Relaxed structures: F-43m GaP(110) on Cmc21 Zn2PN3(100)

4 cells of GaP(110) on 3 of Zn2PN3(100), with [001] along [010]; the film is strained by +0.1% and −4.0% in the plane and +0.8% along its normal. The learned potential PET-MAD placed the film on the substrate, for up to three pairs of terminations. DFT then relaxed up to 6 Å on each side of the interface, with the rest of the substrate held and the rest of the film rigid, and the same atoms of each slab alone.

The interface (40 Ga, 72 N, 64 P and 48 Zn atoms), relaxed in r2SCAN+rVV10:
224
Lattice="0 5.4378 0 -14.7597 0 0 0 0 50.4" pbc="T T F"
N -12.772 1.644 6.978
N -7.852 1.644 6.978
N -2.932 1.644 6.978
N -10.313 3.795 6.979
N -5.393 3.795 6.979
N -0.473 3.795 6.979
Zn -14.667 1.952 7.064
Zn -9.748 1.952 7.064
Zn -4.828 1.952 7.064
Zn -12.206 3.486 7.066
Zn -7.286 3.486 7.066
Zn -2.366 3.486 7.066
N -10.65 0.652 8.347
N -5.73 0.652 8.347
N -0.811 0.652 8.347
P -12.366 0.882 8.328
P -7.446 0.882 8.328
P -2.526 0.882 8.328
P -9.906 4.558 8.329
P -4.986 4.558 8.329
P -0.066 4.558 8.329
N -13.11 4.788 8.349
N -8.19 4.788 8.349
N -3.27 4.788 8.349
N -12.762 1.648 9.706
N -7.843 1.648 9.706
N -2.923 1.648 9.706
N -10.303 3.79 9.706
N -5.383 3.79 9.706
N -0.463 3.79 9.706
Zn -14.755 1.855 9.93
Zn -9.835 1.855 9.93
Zn -4.915 1.855 9.93
Zn -12.294 3.583 9.929
Zn -7.375 3.583 9.929
Zn -2.455 3.583 9.929
Zn -12.303 0.866 11.479
Zn -7.383 0.866 11.479
Zn -2.463 0.866 11.479
Zn -9.845 4.571 11.479
Zn -4.925 4.571 11.479
Zn -0.005 4.571 11.479
N -10.309 1.066 11.683
N -5.39 1.066 11.683
N -0.47 1.066 11.683
N -12.77 4.371 11.683
N -7.85 4.371 11.683
N -2.93 4.371 11.683
P -9.902 1.851 13.027
P -4.982 1.851 13.027
P -0.062 1.851 13.027
N -13.121 2.075 13.027
N -8.201 2.075 13.027
N -3.281 2.075 13.027
N -10.661 3.363 13.027
N -5.741 3.363 13.027
N -0.821 3.363 13.027
P -12.362 3.587 13.027
P -7.442 3.587 13.027
P -2.522 3.587 13.027
N -10.309 1.066 14.371
N -5.39 1.066 14.371
N -0.47 1.066 14.371
N -12.77 4.371 14.371
N -7.85 4.371 14.371
N -2.93 4.371 14.371
Zn -12.3 0.866 14.561
Zn -7.38 0.866 14.561
Zn -2.46 0.866 14.561
Zn -9.84 4.572 14.561
Zn -4.92 4.572 14.561
Zn -0.001 4.572 14.561
Zn -9.84 1.853 16.147
Zn -4.92 1.853 16.147
Zn -0.001 1.853 16.147
Zn -12.3 3.584 16.147
Zn -7.38 3.584 16.147
Zn -2.46 3.584 16.147
N -12.77 1.653 16.337
N -7.85 1.653 16.337
N -2.93 1.653 16.337
N -10.309 3.785 16.337
N -5.39 3.785 16.337
N -0.47 3.785 16.337
N -10.661 0.644 17.681
N -5.741 0.644 17.681
N -0.821 0.644 17.681
P -12.362 0.868 17.681
P -7.442 0.868 17.681
P -2.522 0.868 17.681
P -9.902 4.57 17.681
P -4.982 4.57 17.681
P -0.062 4.57 17.681
N -13.121 4.794 17.681
N -8.201 4.794 17.681
N -3.281 4.794 17.681
N -7.896 1.641 19.037
N -2.937 1.665 19.004
N -10.316 3.781 19.044
N -5.43 3.785 19.012
N -0.448 3.78 19.019
N -12.712 1.654 19.052
Zn -14.716 1.871 19.133
Zn -4.91 1.881 19.157
Zn -2.434 3.57 19.164
Zn -9.885 1.819 19.277
Zn -12.32 3.615 19.289
Zn -7.403 3.571 19.26
Zn -2.436 0.839 20.741
Zn -7.404 0.861 20.821
N -0.437 1.055 20.818
Zn -9.827 4.529 20.814
Zn -14.75 4.564 20.809
Zn -4.963 4.598 20.756
Zn -12.308 0.886 20.897
N -5.438 1.097 20.859
N -2.986 4.372 20.87
N -12.767 4.398 21.13
N -7.851 4.358 21.096
N -10.299 0.989 21.176
P -0.11 1.806 22.206
N -3.298 2.055 22.222
N -0.874 3.308 22.175
P -2.555 3.563 22.196
P -4.984 1.764 22.258
N -10.632 3.329 22.342
N -8.174 2.042 22.446
N -13.16 2.075 22.377
N -5.77 3.3 22.419
P -12.362 3.552 22.447
P -7.456 3.558 22.446
P -9.861 1.861 22.452
N -0.519 0.907 23.437
N -5.299 0.867 23.5
N -2.866 4.385 23.537
Zn -4.754 4.511 23.654
Zn -2.521 0.938 23.838
N -7.969 4.372 23.816
Zn -10.085 4.684 23.755
N -10.236 1.196 23.927
N -12.431 4.349 23.882
Zn -7.184 0.774 23.979
Zn -0.725 4.444 23.972
Zn -13.348 0.647 24.147
P -10.143 2.138 25.395
Ga -12.14 3.425 25.615
Ga -8.168 3.48 25.615
P -2.621 1.896 25.916
P -6.537 1.951 25.893
Ga -0.749 3.291 25.945
P -13.707 1.849 26.037
Ga -4.534 3.038 26.141
Ga -10.143 0.784 27.533
P -11.871 4.679 27.624
P -8.342 4.757 27.599
Ga -6.465 0.648 27.816
Ga -2.665 0.56 27.798
P -4.598 4.695 27.764
Ga -13.73 0.58 27.91
P -0.815 4.627 27.862
P -10.096 1.958 29.601
Ga -11.9 3.396 29.634
Ga -8.301 3.414 29.613
P -2.732 1.941 29.698
P -13.745 1.99 29.746
P -6.45 1.997 29.709
Ga -4.57 3.346 29.702
Ga -0.876 3.321 29.74
Ga -13.794 0.646 31.62
Ga -10.104 0.646 31.62
Ga -6.414 0.646 31.62
Ga -2.724 0.646 31.62
P -11.95 4.688 31.62
P -8.26 4.688 31.62
P -4.57 4.688 31.62
P -0.88 4.688 31.62
P -13.795 1.969 33.556
P -10.105 1.969 33.556
P -6.415 1.969 33.556
P -2.725 1.969 33.556
Ga -11.949 3.365 33.556
Ga -8.259 3.365 33.556
Ga -4.569 3.365 33.556
Ga -0.88 3.365 33.556
Ga -13.794 0.646 35.492
Ga -10.104 0.646 35.492
Ga -6.414 0.646 35.492
Ga -2.724 0.646 35.492
P -11.95 4.688 35.492
P -8.26 4.688 35.492
P -4.57 4.688 35.492
P -0.88 4.688 35.492
P -13.795 1.969 37.428
P -10.105 1.969 37.428
P -6.415 1.969 37.428
P -2.725 1.969 37.428
Ga -11.949 3.365 37.428
Ga -8.259 3.365 37.428
Ga -4.569 3.365 37.428
Ga -0.88 3.365 37.428
Ga -13.794 0.629 39.335
Ga -10.104 0.629 39.335
Ga -6.414 0.629 39.335
Ga -2.724 0.629 39.335
P -11.95 4.664 39.38
P -8.261 4.664 39.38
P -4.571 4.664 39.38
P -0.881 4.664 39.38
P -13.796 1.97 41.269
P -10.107 1.97 41.269
P -6.417 1.97 41.269
P -2.727 1.97 41.269
Ga -11.95 3.371 41.378
Ga -8.26 3.371 41.378
Ga -4.57 3.371 41.378
Ga -0.88 3.371 41.378
Ga -13.799 0.264 42.822
Ga -10.109 0.264 42.822
Ga -6.419 0.264 42.822
Ga -2.729 0.264 42.822
P -11.954 4.524 43.455
P -8.264 4.524 43.455
P -4.575 4.524 43.455
P -0.885 4.524 43.455

The strained slab of F-43m GaP(110) alone (40 Ga and 40 P atoms), relaxed in r2SCAN+rVV10:
80
Lattice="0 5.4378 0 -14.7597 0 0 0 0 32" pbc="T T F"
P -13.85 1.751 7.071
P -10.161 1.753 7.071
P -6.471 1.753 7.07
P -2.781 1.752 7.071
Ga -12.006 2.929 7.701
Ga -8.316 2.929 7.7
Ga -4.625 2.929 7.7
Ga -0.935 2.927 7.7
Ga -13.847 0.599 9.146
Ga -10.157 0.6 9.146
Ga -6.467 0.6 9.145
Ga -2.778 0.6 9.145
P -12.003 4.638 9.252
P -8.314 4.638 9.251
P -4.625 4.637 9.252
P -0.934 4.638 9.251
P -13.848 1.894 11.143
P -10.158 1.895 11.143
P -6.468 1.895 11.142
P -2.777 1.895 11.142
Ga -12.002 3.3 11.187
Ga -8.311 3.3 11.187
Ga -4.621 3.299 11.187
Ga -0.931 3.299 11.186
Ga -13.847 0.597 13.095
Ga -10.157 0.597 13.095
Ga -6.467 0.597 13.095
Ga -2.777 0.597 13.095
P -12.002 4.639 13.095
P -8.312 4.639 13.095
P -4.622 4.639 13.095
P -0.932 4.639 13.095
P -13.847 1.92 15.031
P -10.157 1.92 15.031
P -6.467 1.92 15.031
P -2.777 1.92 15.031
Ga -12.002 3.316 15.031
Ga -8.312 3.316 15.031
Ga -4.622 3.316 15.031
Ga -0.932 3.316 15.031
Ga -13.847 0.597 16.967
Ga -10.157 0.597 16.967
Ga -6.467 0.597 16.967
Ga -2.777 0.597 16.967
P -12.002 4.639 16.967
P -8.312 4.639 16.967
P -4.622 4.639 16.967
P -0.932 4.639 16.967
P -13.847 1.92 18.903
P -10.157 1.92 18.903
P -6.467 1.92 18.903
P -2.777 1.92 18.903
Ga -12.002 3.316 18.903
Ga -8.312 3.316 18.903
Ga -4.622 3.316 18.903
Ga -0.932 3.316 18.903
Ga -13.846 0.58 20.81
Ga -10.156 0.58 20.81
Ga -6.466 0.58 20.81
Ga -2.776 0.58 20.81
P -12.003 4.615 20.855
P -8.313 4.615 20.855
P -4.623 4.615 20.855
P -0.933 4.615 20.855
P -13.849 1.921 22.744
P -10.159 1.921 22.744
P -6.469 1.921 22.744
P -2.779 1.921 22.744
Ga -12.002 3.321 22.853
Ga -8.312 3.321 22.853
Ga -4.622 3.321 22.853
Ga -0.932 3.321 22.853
Ga -13.851 0.214 24.297
Ga -10.161 0.214 24.297
Ga -6.471 0.214 24.297
Ga -2.781 0.214 24.297
P -12.007 4.475 24.93
P -8.317 4.475 24.93
P -4.627 4.475 24.93
P -0.937 4.475 24.93
